Relaxed structures: HfNbInC

Films of HfNbInC with (11-20) faces were cut to different thicknesses. Each has the bulk's composition, and bare surfaces. The in-plane lattice was held at the bulk's, and all atoms relaxed.

The (11-20) surface of HfNbInC (P-3m1), 4.8 Å film, relaxed in r2SCAN:
24
Lattice="14.6104 0 0 0 5.6221 0 0 0 16.2227" pbc="T T F"
In 10.892 0.719 6.524
Hf 1.154 1.032 6.5
Hf 13.456 4.59 6.5
In 3.718 4.903 6.524
C 0 2.811 6.565
C 7.305 2.811 6.588
Nb 6.028 1.178 6.834
Nb 8.582 4.445 6.834
C 0 0 8.111
C 7.305 0 8.111
Nb 8.511 1.84 8.111
Hf 13.365 1.86 8.111
In 3.579 2.075 8.111
In 11.032 3.547 8.111
Hf 1.245 3.762 8.111
Nb 6.1 3.782 8.111
Nb 6.028 1.178 9.389
Nb 8.582 4.445 9.389
C 7.305 2.811 9.634
In 10.892 0.719 9.699
Hf 1.154 1.032 9.722
C 0 2.811 9.658
Hf 13.456 4.59 9.722
In 3.718 4.903 9.699

The (11-20) surface of HfNbInC (P-3m1), 4.8 Å film, relaxed in PBEsol:
24
Lattice="14.5082 0 0 0 5.5817 0 0 0 16.2227" pbc="T T F"
In 10.806 0.738 6.535
Hf 1.166 1.015 6.538
Hf 13.342 4.566 6.538
In 3.702 4.844 6.535
C 0 2.791 6.567
C 7.254 2.791 6.598
Nb 5.988 1.155 6.836
Nb 8.52 4.427 6.836
C 0 0 8.111
C 7.254 0 8.111
Nb 8.448 1.828 8.111
Hf 13.269 1.849 8.111
In 3.569 2.057 8.111
In 10.939 3.524 8.111
Hf 1.24 3.733 8.111
Nb 6.06 3.753 8.111
Nb 5.988 1.155 9.387
Nb 8.52 4.427 9.387
C 7.254 2.791 9.625
In 10.806 0.738 9.688
Hf 1.166 1.015 9.685
C 0 2.791 9.656
Hf 13.342 4.566 9.685
In 3.702 4.844 9.688

The (11-20) surface of HfNbInC (P-3m1), 6.4 Å film, relaxed in r2SCAN:
32
Lattice="14.6104 0 0 0 5.6221 0 0 0 17.834" pbc="T T F"
Hf 1.149 1.044 6.467
Hf 13.462 4.578 6.467
Nb 6.275 1.01 6.604
C 0 2.811 6.568
Nb 8.336 4.612 6.604
In 10.863 0.688 6.661
C 7.305 2.811 6.677
In 3.748 4.934 6.661
In 3.719 2.027 7.9
In 10.891 3.595 7.9
C 0 0 8.029
C 7.305 0 8.144
Hf 13.358 1.878 8.115
Hf 1.253 3.744 8.115
Nb 8.512 1.856 8.183
Nb 6.098 3.766 8.183
Hf 1.253 0.933 9.719
Nb 6.098 0.955 9.651
C 7.305 2.811 9.69
Nb 8.512 4.667 9.651
Hf 13.358 4.689 9.719
C 0 2.811 9.805
In 10.891 0.784 9.934
In 3.719 4.838 9.934
C 7.305 0 11.157
Nb 8.336 1.801 11.23
In 3.748 2.123 11.173
In 10.863 3.499 11.173
Nb 6.275 3.821 11.23
C 0 0 11.266
Hf 13.462 1.767 11.367
Hf 1.149 3.855 11.367

The (11-20) surface of HfNbInC (P-3m1), 6.4 Å film, relaxed in PBEsol:
32
Lattice="14.5082 0 0 0 5.5817 0 0 0 17.834" pbc="T T F"
Hf 1.156 1.029 6.503
Hf 13.353 4.553 6.503
Nb 6.209 1.012 6.635
C 0 2.791 6.569
Nb 8.299 4.57 6.635
In 10.778 0.708 6.664
C 7.254 2.791 6.668
In 3.73 4.874 6.664
In 3.697 1.998 7.922
In 10.811 3.584 7.922
C 0 0 8.043
C 7.254 0 8.145
Hf 13.263 1.869 8.123
Hf 1.245 3.713 8.123
Nb 8.446 1.844 8.185
Nb 6.062 3.738 8.185
Nb 6.062 0.947 9.649
Nb 8.446 4.634 9.649
Hf 1.245 0.922 9.711
C 7.254 2.791 9.689
Hf 13.263 4.659 9.711
C 0 2.791 9.791
In 10.811 0.793 9.912
In 3.697 4.789 9.912
C 7.254 0 11.166
Nb 8.299 1.779 11.199
In 3.73 2.083 11.17
In 10.778 3.499 11.17
Nb 6.209 3.803 11.199
C 0 0 11.265
Hf 13.353 1.762 11.331
Hf 1.156 3.82 11.331

The (11-20) surface of HfNbInC (P-3m1), 8.1 Å film, relaxed in r2SCAN:
40
Lattice="14.6104 0 0 0 5.6221 0 0 0 19.4453" pbc="T T F"
Hf 1.151 1.028 6.449
Hf 13.46 4.594 6.449
C 0 2.811 6.543
In 10.853 0.739 6.561
Nb 6.257 1.016 6.641
C 7.305 2.811 6.621
Nb 8.353 4.607 6.641
In 3.758 4.883 6.561
C 0 0 8.029
In 3.721 1.971 7.952
In 10.889 3.651 7.952
Nb 8.496 1.846 8.107
Hf 13.353 1.884 8.064
Hf 1.257 3.738 8.064
Nb 6.115 3.776 8.107
C 7.305 0 8.187
Hf 1.231 0.934 9.723
In 10.899 0.916 9.723
Nb 6.142 0.954 9.723
C 0 2.811 9.723
C 7.305 2.811 9.723
In 3.712 4.706 9.723
Nb 8.469 4.668 9.723
Hf 13.379 4.688 9.723
C 7.305 0 11.259
Nb 8.496 1.846 11.339
Nb 6.115 3.776 11.339
C 0 0 11.416
Hf 13.353 1.884 11.381
Hf 1.257 3.738 11.381
In 3.721 1.971 11.494
In 10.889 3.651 11.494
Nb 6.257 1.016 12.804
C 7.305 2.811 12.824
Nb 8.353 4.607 12.804
In 10.853 0.739 12.885
C 0 2.811 12.902
In 3.758 4.883 12.885
Hf 1.151 1.028 12.996
Hf 13.46 4.594 12.996

The (11-20) surface of HfNbInC (P-3m1), 8.1 Å film, relaxed in PBEsol:
40
Lattice="14.5082 0 0 0 5.5817 0 0 0 19.4453" pbc="T T F"
Hf 1.163 1.013 6.502
Hf 13.345 4.569 6.502
In 10.764 0.76 6.581
C 0 2.791 6.555
C 7.254 2.791 6.632
In 3.744 4.821 6.581
Nb 6.196 1.018 6.668
Nb 8.312 4.563 6.668
C 0 0 8.049
In 3.7 1.947 7.975
In 10.808 3.635 7.975
Nb 8.431 1.842 8.137
Hf 13.257 1.872 8.072
Hf 1.251 3.709 8.072
Nb 6.077 3.739 8.137
C 7.254 0 8.183
Hf 1.223 0.93 9.723
Nb 6.096 0.944 9.723
In 10.823 0.912 9.723
C 0 2.791 9.723
C 7.254 2.791 9.723
Nb 8.412 4.638 9.723
In 3.685 4.67 9.723
Hf 13.285 4.651 9.723
C 7.254 0 11.262
Nb 8.431 1.842 11.308
Nb 6.077 3.739 11.308
C 0 0 11.396
Hf 13.257 1.872 11.373
Hf 1.251 3.709 11.373
In 3.7 1.947 11.47
In 10.808 3.635 11.47
Nb 6.196 1.018 12.777
C 7.254 2.791 12.813
Nb 8.312 4.563 12.777
In 10.764 0.76 12.864
Hf 1.163 1.013 12.944
C 0 2.791 12.89
Hf 13.345 4.569 12.944
In 3.744 4.821 12.864
